Relaxed structures from a DFT study of Mo(CO)6 adsorbed on Si(100)-(2×1), with one H on each dimer atom

They can include metastable forms and reference structures, such as a clean host or a free molecule. Learned potentials proposed many of the starting structures, and made any amorphous part.

A slab (C6H24MoO6Si56), relaxed in r2SCAN+rVV10 with the first 32 atoms held:
93
Lattice="10.8715 0 0 0 10.8715 0 0 0 31" pbc="T T F"
H 0.806 0.806 5.006
H 6.239 0.804 5
H 1.912 1.912 5.006
H 7.35 1.914 5
H 3.524 3.524 5.006
H 8.957 3.522 5
H 4.63 4.63 5.006
H 10.068 4.632 5
H 0.804 6.239 5
H 6.242 6.242 5.006
H 7.348 7.348 5.006
H 1.914 7.35 5
H 3.522 8.957 5
H 8.959 8.959 5.006
H 4.632 10.068 5
H 10.066 10.066 5.006
Si 0 0 5.928
Si 5.436 0 5.928
Si 2.718 2.718 5.928
Si 8.154 2.718 5.928
Si 0 5.436 5.928
Si 5.436 5.436 5.928
Si 2.718 8.154 5.928
Si 8.154 8.154 5.928
Si 4.077 1.359 7.287
Si 9.513 1.359 7.287
Si 1.359 4.077 7.287
Si 6.795 4.077 7.287
Si 4.077 6.795 7.287
Si 9.513 6.795 7.287
Si 1.359 9.513 7.287
Si 6.795 9.513 7.287
Si 8.131 0.024 8.644
Si 5.459 2.695 8.644
Si 10.848 2.742 8.644
Si 8.178 5.412 8.644
Si 2.695 5.459 8.644
Si 0.023 8.131 8.644
Si 5.413 8.176 8.644
Si 2.74 10.85 8.644
Si 1.358 1.361 9.918
Si 4.077 4.077 9.918
Si 6.796 6.794 9.918
Si 9.513 9.514 9.918
Si 6.796 1.361 10.084
Si 9.513 4.078 10.086
Si 1.358 6.794 10.085
Si 4.077 9.513 10.082
Si 10.87 0.003 11.234
Si 2.716 2.721 11.234
Si 5.437 5.434 11.233
Si 8.156 8.153 11.233
Si 5.436 0.001 11.481
Si 8.155 2.719 11.488
Si 0 5.436 11.49
Si 2.717 8.154 11.482
Si 9.586 1.283 12.731
Si 4.001 1.436 12.721
Si 1.437 4.004 12.732
Si 6.717 4.151 12.729
Si 4.153 6.719 12.72
Si 9.44 6.874 12.73
Si 6.871 9.438 12.72
Si 1.283 9.59 12.721
Si 2.217 0.502 13.941
Si 0.516 2.203 13.935
Si 4.924 3.224 13.942
Si 3.233 4.929 13.942
Si 7.636 5.954 13.931
Si 5.936 7.654 13.94
Si 10.364 8.669 13.942
Si 8.659 10.361 13.942
H 2.59 0.129 15.338
H 0.148 2.57 15.335
H 5.272 2.85 15.343
H 2.888 5.303 15.344
H 8.004 5.585 15.33
H 5.564 8.027 15.337
H 10.738 8.325 15.344
H 8.285 10.708 15.343
O 0.172 5.616 15.794
O 7.985 2.551 15.891
C 8.523 3.107 16.733
C 10.516 5.105 16.669
C 0.116 2.697 18.229
Mo 9.528 4.146 18.186
C 8.071 5.597 18.168
O 7.263 6.402 18.166
O 0.926 1.895 18.259
C 10.569 5.228 19.592
C 8.499 3.146 19.66
O 0.279 5.835 20.363
O 7.922 2.588 20.471

A slab (C6H24MoO6Si56), relaxed in r2SCAN+rVV10 with the first 32 atoms held:
93
Lattice="10.8715 0 0 0 10.8715 0 0 0 31" pbc="T T F"
H 0.806 0.806 5.006
H 6.239 0.804 5
H 1.912 1.912 5.006
H 7.35 1.914 5
H 3.524 3.524 5.006
H 8.957 3.522 5
H 4.63 4.63 5.006
H 10.068 4.632 5
H 0.804 6.239 5
H 6.242 6.242 5.006
H 7.348 7.348 5.006
H 1.914 7.35 5
H 3.522 8.957 5
H 8.959 8.959 5.006
H 4.632 10.068 5
H 10.066 10.066 5.006
Si 0 0 5.928
Si 5.436 0 5.928
Si 2.718 2.718 5.928
Si 8.154 2.718 5.928
Si 0 5.436 5.928
Si 5.436 5.436 5.928
Si 2.718 8.154 5.928
Si 8.154 8.154 5.928
Si 4.077 1.359 7.287
Si 9.513 1.359 7.287
Si 1.359 4.077 7.287
Si 6.795 4.077 7.287
Si 4.077 6.795 7.287
Si 9.513 6.795 7.287
Si 1.359 9.513 7.287
Si 6.795 9.513 7.287
Si 8.132 0.023 8.644
Si 5.458 2.696 8.644
Si 10.849 2.742 8.644
Si 8.178 5.413 8.644
Si 2.694 5.46 8.644
Si 0.024 8.13 8.644
Si 5.413 8.177 8.643
Si 2.741 10.848 8.643
Si 1.359 1.359 9.917
Si 4.075 4.078 9.918
Si 6.795 6.795 9.917
Si 9.514 9.511 9.918
Si 6.796 1.36 10.082
Si 9.514 4.079 10.085
Si 1.357 6.793 10.086
Si 4.075 9.511 10.084
Si 2.716 2.719 11.234
Si 5.434 5.438 11.232
Si 8.155 8.152 11.233
Si 0.002 10.87 11.232
Si 5.436 0 11.48
Si 8.155 2.719 11.483
Si -0.001 5.435 11.492
Si 2.716 8.152 11.485
Si 9.59 1.283 12.721
Si 4.002 1.434 12.72
Si 1.433 3.996 12.732
Si 6.718 4.154 12.721
Si 4.152 6.721 12.727
Si 9.432 6.868 12.732
Si 6.87 9.438 12.72
Si 1.286 9.588 12.727
Si 2.216 0.506 13.941
Si 0.511 2.198 13.943
Si 4.935 3.218 13.94
Si 3.236 4.919 13.932
Si 7.634 5.947 13.943
Si 5.942 7.651 13.941
Si 10.355 8.671 13.932
Si 8.654 10.371 13.94
H 2.591 0.152 15.34
H 0.139 2.538 15.346
H 5.308 2.846 15.337
H 2.871 5.292 15.331
H 7.974 5.574 15.346
H 5.588 8.027 15.34
H 10.727 8.307 15.331
H 8.281 10.744 15.337
O 10.7 5.264 15.611
O 2.881 8.316 16.068
C 0.298 5.733 16.542
C 2.286 7.721 16.84
O 3.426 4.336 18.182
C 2.627 5.152 18.173
Mo 1.179 6.612 18.166
C 10.59 8.059 18.176
O 9.774 8.857 18.186
C 0.035 5.466 19.433
C 2.1 7.531 19.762
O 10.266 4.823 20.125
O 2.614 8.044 20.641

A slab (C6H24MoO6Si56), relaxed in r2SCAN+rVV10 with the first 32 atoms held:
93
Lattice="10.8715 0 0 0 10.8715 0 0 0 31" pbc="T T F"
H 0.806 0.806 5.006
H 6.239 0.804 5
H 1.912 1.912 5.006
H 7.35 1.914 5
H 3.524 3.524 5.006
H 8.957 3.522 5
H 4.63 4.63 5.006
H 10.068 4.632 5
H 0.804 6.239 5
H 6.242 6.242 5.006
H 7.348 7.348 5.006
H 1.914 7.35 5
H 3.522 8.957 5
H 8.959 8.959 5.006
H 4.632 10.068 5
H 10.066 10.066 5.006
Si 0 0 5.928
Si 5.436 0 5.928
Si 2.718 2.718 5.928
Si 8.154 2.718 5.928
Si 0 5.436 5.928
Si 5.436 5.436 5.928
Si 2.718 8.154 5.928
Si 8.154 8.154 5.928
Si 4.077 1.359 7.287
Si 9.513 1.359 7.287
Si 1.359 4.077 7.287
Si 6.795 4.077 7.287
Si 4.077 6.795 7.287
Si 9.513 6.795 7.287
Si 1.359 9.513 7.287
Si 6.795 9.513 7.287
Si 8.13 0.022 8.644
Si 5.459 2.693 8.644
Si 10.849 2.742 8.643
Si 8.177 5.413 8.644
Si 2.694 5.459 8.643
Si 0.023 8.13 8.644
Si 5.414 8.178 8.644
Si 2.744 10.848 8.644
Si 1.362 1.361 9.915
Si 4.075 4.075 9.915
Si 6.797 6.797 9.919
Si 9.51 9.511 9.919
Si 6.791 1.353 10.086
Si 9.512 4.076 10.083
Si 1.36 6.795 10.084
Si 4.082 9.516 10.086
Si 0.002 0.001 11.225
Si 2.72 2.716 11.236
Si 5.435 5.435 11.226
Si 8.154 8.153 11.242
Si 5.436 -0.001 11.501
Si 8.151 2.714 11.479
Si 0.001 5.436 11.483
Si 2.722 8.156 11.481
Si 9.59 1.283 12.716
Si 3.997 1.438 12.739
Si 1.434 4.002 12.723
Si 6.715 4.151 12.714
Si 4.155 6.717 12.719
Si 9.441 6.866 12.73
Si 6.874 9.432 12.745
Si 1.286 9.593 12.714
Si 2.197 0.512 13.944
Si 0.499 2.216 13.94
Si 4.926 3.237 13.944
Si 3.222 4.936 13.941
Si 7.654 5.923 13.942
Si 5.951 7.623 13.944
Si 10.383 8.654 13.94
Si 8.684 10.357 13.938
H 2.541 0.13 15.345
H 0.115 2.591 15.334
H 5.309 2.89 15.344
H 2.847 5.319 15.335
H 8.023 5.521 15.33
H 5.563 7.968 15.346
H 10.783 8.288 15.33
H 8.338 10.746 15.339
O 5.361 0.038 15.51
C 5.737 10.601 16.544
O 8.37 7.932 16.951
C 7.677 8.681 17.464
C 7.904 0.587 18.245
O 8.721 1.379 18.157
Mo 6.432 10.03 18.379
O 4.144 7.8 18.497
C 4.96 8.597 18.466
C 5.186 0.519 19.289
O 4.495 1.275 19.791
C 7.144 9.44 20.219
O 7.539 9.11 21.237

A slab (C6H24MoO6Si56), relaxed in r2SCAN+rVV10 with the first 32 atoms held:
93
Lattice="10.8715 0 0 0 10.8715 0 0 0 31" pbc="T T F"
H 0.806 0.806 5.006
H 6.239 0.804 5
H 1.912 1.912 5.006
H 7.35 1.914 5
H 3.524 3.524 5.006
H 8.957 3.522 5
H 4.63 4.63 5.006
H 10.068 4.632 5
H 0.804 6.239 5
H 6.242 6.242 5.006
H 7.348 7.348 5.006
H 1.914 7.35 5
H 3.522 8.957 5
H 8.959 8.959 5.006
H 4.632 10.068 5
H 10.066 10.066 5.006
Si 0 0 5.928
Si 5.436 0 5.928
Si 2.718 2.718 5.928
Si 8.154 2.718 5.928
Si 0 5.436 5.928
Si 5.436 5.436 5.928
Si 2.718 8.154 5.928
Si 8.154 8.154 5.928
Si 4.077 1.359 7.287
Si 9.513 1.359 7.287
Si 1.359 4.077 7.287
Si 6.795 4.077 7.287
Si 4.077 6.795 7.287
Si 9.513 6.795 7.287
Si 1.359 9.513 7.287
Si 6.795 9.513 7.287
Si 8.131 0.025 8.644
Si 5.461 2.696 8.644
Si 10.847 2.741 8.644
Si 8.176 5.412 8.644
Si 2.696 5.459 8.644
Si 0.024 8.13 8.643
Si 5.413 8.176 8.644
Si 2.742 10.848 8.643
Si 1.357 1.357 9.915
Si 4.08 4.079 9.918
Si 6.794 6.793 9.918
Si 9.515 9.514 9.915
Si 6.799 1.364 10.086
Si 9.508 4.073 10.086
Si 1.359 6.793 10.083
Si 4.078 9.513 10.083
Si 0 0 11.235
Si 2.717 2.717 11.225
Si 5.436 5.436 11.241
Si 8.155 8.155 11.227
Si 5.44 0.003 11.48
Si 8.155 2.718 11.5
Si 10.868 5.432 11.481
Si 2.718 8.153 11.482
Si 9.595 1.278 12.736
Si 4.001 1.435 12.716
Si 1.434 3.997 12.716
Si 6.716 4.157 12.742
Si 4.15 6.722 12.728
Si 9.436 6.872 12.718
Si 6.875 9.439 12.718
Si 1.285 9.586 12.722
Si 2.221 0.501 13.939
Si 0.523 2.204 13.943
Si 4.908 3.231 13.939
Si 3.209 4.935 13.942
Si 7.639 5.965 13.941
Si 5.936 7.663 13.942
Si 10.37 8.652 13.941
Si 8.668 10.351 13.944
H 2.605 0.126 15.333
H 0.178 2.584 15.345
H 5.256 2.841 15.339
H 2.814 5.303 15.332
H 8.025 5.621 15.343
H 5.567 8.055 15.334
H 10.745 8.27 15.334
H 8.287 10.7 15.345
O 8.226 2.683 15.397
C 7.911 2.978 16.456
O 5.243 5.567 17.035
C 5.977 4.829 17.506
O 5.122 1.19 18.209
C 5.903 2.019 18.266
Mo 7.317 3.512 18.333
C 8.732 5.003 18.349
O 9.517 5.831 18.339
C 8.689 2.209 19.139
O 9.461 1.493 19.578
C 6.688 4.04 20.223
O 6.336 4.327 21.269
